Relaxed surfaces of DyIr2Si2 (I4/mmm)

Miller indices refer to the conventional cell with roughly a = 4.1 Å, c = 9.9 Å. A slab's termination, or an adsorbate's site, needn't be the most stable one. Unless it was free, the lattice is the bulk crystal's, which may come from another functional.

A (001) slab with OH added as an adsorbate (Dy4HIr8OSi8), relaxed in RPBE with the first 12 atoms held:
22
Lattice="4.0981 4.0981 0 -4.0981 4.0981 0 0 0 24.153" pbc="T T F"
Si -2.049 2.049 6.535
Si 2.049 2.049 6.535
Ir 0 2.049 7.763
Ir -2.049 4.098 7.763
Ir 2.049 4.098 7.763
Ir 0 6.147 7.763
Si 0 0 8.998
Si 0 4.098 8.998
Dy -2.049 2.049 10.217
Dy 2.049 2.049 10.217
Si 0 0 11.436
Si 0 4.098 11.436
Ir -2.052 4.101 12.716
Ir 2.046 4.096 12.716
Ir -0.015 6.147 12.668
Ir -0.007 2.049 12.759
Si -1.958 6.147 14.098
Si 1.938 6.147 14.068
Dy 0.032 0.229 15.119
Dy 0.032 3.87 15.119
O -0.124 2.049 16.616
H -1.016 2.048 17.004

A (001) slab with OH added as an adsorbate (Dy4HIr8OSi8), relaxed in RPBE with the first 12 atoms held:
22
Lattice="4.0981 4.0981 0 -4.0981 4.0981 0 0 0 24.153" pbc="T T F"
Si -2.049 2.049 6.535
Si 2.049 2.049 6.535
Ir 0 2.049 7.763
Ir -2.049 4.098 7.763
Ir 2.049 4.098 7.763
Ir 0 6.147 7.763
Si 0 0 8.998
Si 0 4.098 8.998
Dy -2.049 2.049 10.217
Dy 2.049 2.049 10.217
Si 0 0 11.436
Si 0 4.098 11.436
Ir 0 2.047 12.715
Ir -2.051 4.098 12.714
Ir 2.051 4.098 12.714
Ir 0 6.149 12.713
Si -2.05 2.05 14.095
Si 2.05 2.049 14.095
Dy 0 4.098 14.93
Dy -0.001 0.003 15.184
O -0.007 0.029 17.244
H -0.014 0.05 18.206
